Relaxed structures: Pm-3m YPd3(111) on P63/mmc MoSe2(0001)

1 cell of YPd3(111) on 3 of MoSe2(0001), with [1-10] along [1-100]; the film is strained by −0.7% and −0.7% in the plane and +0.7% along its normal. The learned potential PET-MAD placed the film on the substrate, for up to three pairs of terminations. DFT then relaxed up to 6 Å on each side of the interface, with the rest of the substrate held and the rest of the film rigid, and the same atoms of each slab alone.

The interface (12 Mo, 15 Pd, 24 Se and 5 Y atoms), relaxed in r2SCAN+rVV10:
56
Lattice="0 5.733 0 -4.9649 -2.8665 0 0 0 48" pbc="T T F"
Se -4.96 0.955 6.521
Se -1.65 0.955 6.521
Se -3.305 3.822 6.521
Mo -4.962 -0.956 8.176
Mo -3.307 1.91 8.176
Mo -1.652 4.777 8.176
Se -4.963 0.954 9.825
Se -1.653 0.954 9.825
Se -3.308 3.821 9.825
Se -1.655 -0.956 13.11
Se -3.31 1.911 13.11
Se 0 1.911 13.11
Mo -3.31 -1.911 14.769
Mo -1.655 0.955 14.769
Mo 0 3.822 14.769
Se -1.655 -0.956 16.428
Se -3.31 1.911 16.428
Se 0 1.911 16.428
Se -3.31 -1.911 19.673
Se -1.655 0.955 19.673
Se 0 3.822 19.673
Mo -1.655 -0.956 21.332
Mo -3.31 1.911 21.332
Mo 0 1.911 21.332
Se -3.31 -1.911 22.991
Se -1.655 0.955 22.991
Se 0 3.822 22.991
Se -1.662 -0.931 26.217
Se -3.3 1.902 26.215
Se -0.028 1.903 26.215
Mo -3.319 -1.909 27.849
Mo -1.663 0.96 27.909
Mo -0.007 3.824 27.852
Se -3.378 1.944 29.55
Se -1.659 4.713 29.548
Se -4.918 -0.916 29.551
Pd -4.157 -0.519 32.023
Y -1.662 0.954 31.968
Pd -4.1 2.4 32.022
Pd -1.683 3.855 32.021
Pd -2.497 -0.462 34.335
Pd -0.017 0.947 34.333
Pd -2.472 2.393 34.331
Y -0.005 3.827 34.379
Y -3.317 -1.906 36.71
Pd -0.834 -0.473 36.71
Pd -3.317 0.96 36.71
Pd -0.834 2.394 36.71
Pd -4.151 -0.46 39.08
Y -1.664 0.962 39.056
Pd -4.153 2.384 39.081
Pd -1.649 3.83 39.082
Pd -2.489 -0.469 41.37
Pd -0.011 0.965 41.369
Pd -2.49 2.397 41.369
Y -0.004 3.832 41.503

The strained slab of Pm-3m YPd3(111) alone (15 Pd and 5 Y atoms), relaxed in r2SCAN+rVV10:
20
Lattice="0 5.733 0 -4.9649 -2.8665 0 0 0 23.04" pbc="T T F"
Y -1.67 0.956 6.764
Pd -4.147 -0.483 6.856
Pd -4.143 2.407 6.856
Pd -1.68 3.825 6.856
Pd -2.49 -0.463 9.156
Pd -0.028 0.961 9.155
Pd -2.488 2.381 9.155
Y -0.013 3.828 9.167
Y -3.322 -1.905 11.522
Pd -0.839 -0.472 11.522
Pd -3.322 0.962 11.522
Pd -0.839 2.395 11.522
Pd -4.156 -0.459 13.892
Y -1.669 0.963 13.867
Pd -4.158 2.385 13.892
Pd -1.654 3.831 13.893
Pd -2.494 -0.468 16.181
Pd -0.016 0.966 16.18
Pd -2.495 2.399 16.18
Y -0.009 3.833 16.314
